Relaxed structures: Rb2AuBi

The amount of Mg in Rb2AuBi was varied, by putting it in place of one Au atom in cells of 32 and 16 atoms. In each cell the atoms and the lattice relaxed.

Rb2AuBi (Cmcm), relaxed in r2SCAN (our DFT code):
{"group": "Cmcm", "cell": {"a": 11.248, "b": 7.952, "c": 7.114}, "sites": [["Au", "4a", 0, 0, 0], ["Bi", "4c", 0, 0.2633, 0.75], ["Rb", "8g", 0.1663, 0.3129, 0.25]]}

Rb2AuBi (Cmcm), relaxed in optB88-vdW (VASP):
{"group": "Cmcm", "cell": {"a": 11.122, "b": 7.958, "c": 7.05}, "sites": [["Au", "4a", 0, 0, 0], ["Bi", "4c", 0, 0.271, 0.75], ["Rb", "8g", 0.1692, 0.3151, 0.25]]}

Rb2AuBi (Cmcm), relaxed in r2SCAN+D3(BJ)-ATM (our DFT code):
{"group": "Cmcm", "cell": {"a": 11.113, "b": 7.948, "c": 6.977}, "sites": [["Au", "4a", 0, 0, 0], ["Bi", "4c", 0, 0.2665, 0.75], ["Rb", "8g", 0.1674, 0.3167, 0.25]]}

Mg substituting for Au in Rb2AuBi (Cmcm), 12.5% Mg, relaxed in r2SCAN (our DFT code):
{"group": "P2/m", "cell": {"a": 10.679, "b": 11.22, "c": 10.834, "beta": 99.35}, "sites": [["Au", "1e", 0.5, 0.5, 0], ["Au", "1f", 0, 0.5, 0.5], ["Au", "1g", 0.5, 0, 0.5], ["Au", "2m", 0.2008, 0, 0.2058], ["Au", "2n", 0.2441, 0.5, 0.7447], ["Bi", "2m", 0.2401, 0, 0.4673], ["Bi", "2m", 0.2539, 0, 0.9586], ["Bi", "2n", 0.0118, 0.5, 0.2472], ["Bi", "2n", 0.4985, 0.5, 0.2534], ["Mg", "1a", 0, 0, 0], ["Rb", "4o", 0.054, 0.1759, 0.6907], ["Rb", "4o", 0.2156, 0.3331, 0.0281], ["Rb", "4o", 0.2883, 0.3355, 0.4621], ["Rb", "4o", 0.4856, 0.1628, 0.782]]}

Mg substituting for Au in Rb2AuBi (Cmcm), 12.5% Mg, relaxed in PBEsol (our DFT code):
{"group": "P2/m", "cell": {"a": 10.578, "b": 11.112, "c": 10.684, "beta": 100.32}, "sites": [["Au", "1e", 0.5, 0.5, 0], ["Au", "1f", 0, 0.5, 0.5], ["Au", "1g", 0.5, 0, 0.5], ["Au", "2m", 0.2034, 0, 0.2089], ["Au", "2n", 0.2418, 0.5, 0.7414], ["Bi", "2m", 0.2388, 0, 0.4714], ["Bi", "2m", 0.2585, 0, 0.9628], ["Bi", "2n", 0.014, 0.5, 0.2458], ["Bi", "2n", 0.4996, 0.5, 0.2555], ["Mg", "1a", 0, 0, 0], ["Rb", "4o", 0.0544, 0.177, 0.6922], ["Rb", "4o", 0.2156, 0.3324, 0.0291], ["Rb", "4o", 0.2892, 0.334, 0.4592], ["Rb", "4o", 0.4807, 0.1642, 0.7817]]}

Mg substituting for Au in Rb2AuBi (Cmcm), 12.5% Mg, relaxed in r2SCAN+D3(BJ)-ATM (our DFT code):
{"group": "P2/m", "cell": {"a": 10.612, "b": 11.089, "c": 10.732, "beta": 100.14}, "sites": [["Au", "1e", 0.5, 0.5, 0], ["Au", "1f", 0, 0.5, 0.5], ["Au", "1g", 0.5, 0, 0.5], ["Au", "2m", 0.2013, 0, 0.2086], ["Au", "2n", 0.2422, 0.5, 0.7429], ["Bi", "2m", 0.2391, 0, 0.4722], ["Bi", "2m", 0.2552, 0, 0.9602], ["Bi", "2n", 0.0144, 0.5, 0.2454], ["Bi", "2n", 0.4992, 0.5, 0.2554], ["Mg", "1a", 0, 0, 0], ["Rb", "4o", 0.0551, 0.1773, 0.6902], ["Rb", "4o", 0.215, 0.3326, 0.03], ["Rb", "4o", 0.2902, 0.3342, 0.4595], ["Rb", "4o", 0.4821, 0.1634, 0.783]]}

Mg substituting for Au in Rb2AuBi (Cmcm), 12.5% Mg, relaxed in HSE06 (our DFT code):
{"group": "P2/m", "cell": {"a": 10.756, "b": 11.321, "c": 10.84, "beta": 100.07}, "sites": [["Au", "1e", 0.5, 0.5, 0], ["Au", "1f", 0, 0.5, 0.5], ["Au", "1g", 0.5, 0, 0.5], ["Au", "2m", 0.2048, 0, 0.2106], ["Au", "2n", 0.2468, 0.5, 0.746], ["Bi", "2m", 0.2411, 0, 0.4706], ["Bi", "2m", 0.2561, 0, 0.9664], ["Bi", "2n", 0.0076, 0.5, 0.247], ["Bi", "2n", 0.4977, 0.5, 0.2534], ["Mg", "1a", 0, 0, 0], ["Rb", "4o", 0.0548, 0.1757, 0.6924], ["Rb", "4o", 0.2128, 0.332, 0.0324], ["Rb", "4o", 0.2892, 0.334, 0.458], ["Rb", "4o", 0.4777, 0.165, 0.7835]]}

Mg substituting for Au in Rb2AuBi (Cmcm), 25% Mg, relaxed in r2SCAN (our DFT code):
{"group": "C2/m", "cell": {"a": 15.754, "b": 11.233, "c": 8.585, "beta": 122.92}, "sites": [["Au", "2d", 0, 0.5, 0.5], ["Au", "4i", 0.2126, 0, 0.1894], ["Bi", "4i", 0.1177, 0, 0.3907], ["Bi", "4i", 0.1318, 0.5, 0.8806], ["Mg", "2a", 0, 0, 0], ["Rb", "8j", 0.1237, 0.3355, 0.2987], ["Rb", "8j", 0.1319, 0.176, 0.7753]]}

Mg substituting for Au in Rb2AuBi (Cmcm), 25% Mg, relaxed in PBEsol (our DFT code):
{"group": "C2/m", "cell": {"a": 15.534, "b": 11.146, "c": 8.466, "beta": 122.87}, "sites": [["Au", "2d", 0, 0.5, 0.5], ["Au", "4i", 0.2169, 0, 0.1987], ["Bi", "4i", 0.1199, 0, 0.3963], ["Bi", "4i", 0.1322, 0.5, 0.8837], ["Mg", "2a", 0, 0, 0], ["Rb", "8j", 0.1232, 0.3345, 0.2975], ["Rb", "8j", 0.1313, 0.1768, 0.7764]]}

Mg substituting for Au in Rb2AuBi (Cmcm), 25% Mg, relaxed in optB88-vdW (VASP):
{"group": "C2/m", "cell": {"a": 15.706, "b": 11.119, "c": 8.538, "beta": 122.91}, "sites": [["Au", "2d", 0, 0.5, 0.5], ["Au", "4i", 0.2131, 0, 0.2381], ["Bi", "4i", 0.1168, 0, 0.8381], ["Bi", "4i", 0.1306, 0.5, 0.3718], ["Mg", "2a", 0, 0, 0], ["Rb", "8j", 0.1248, 0.3337, 0.9514], ["Rb", "8j", 0.1311, 0.1796, 0.488]]}

Mg substituting for Au in Rb2AuBi (Cmcm), 25% Mg, relaxed in r2SCAN+D3(BJ)-ATM (our DFT code):
{"group": "C2/m", "cell": {"a": 15.587, "b": 11.108, "c": 8.525, "beta": 122.96}, "sites": [["Au", "2d", 0, 0.5, 0.5], ["Au", "4i", 0.2139, 0, 0.1899], ["Bi", "4i", 0.1181, 0, 0.3922], ["Bi", "4i", 0.1306, 0.5, 0.8837], ["Mg", "2a", 0, 0, 0], ["Rb", "8j", 0.1242, 0.3346, 0.296], ["Rb", "8j", 0.1316, 0.1773, 0.7734]]}

Mg substituting for Au in Rb2AuBi (Cmcm), 25% Mg, relaxed in HSE06 (our DFT code):
{"group": "C2/m", "cell": {"a": 15.851, "b": 11.334, "c": 8.645, "beta": 123.05}, "sites": [["Au", "2d", 0, 0.5, 0.5], ["Au", "4i", 0.2171, 0, 0.1997], ["Bi", "4i", 0.1184, 0, 0.3883], ["Bi", "4i", 0.1329, 0.5, 0.878], ["Mg", "2a", 0, 0, 0], ["Rb", "8j", 0.1229, 0.3343, 0.2941], ["Rb", "8j", 0.1313, 0.1756, 0.7746]]}
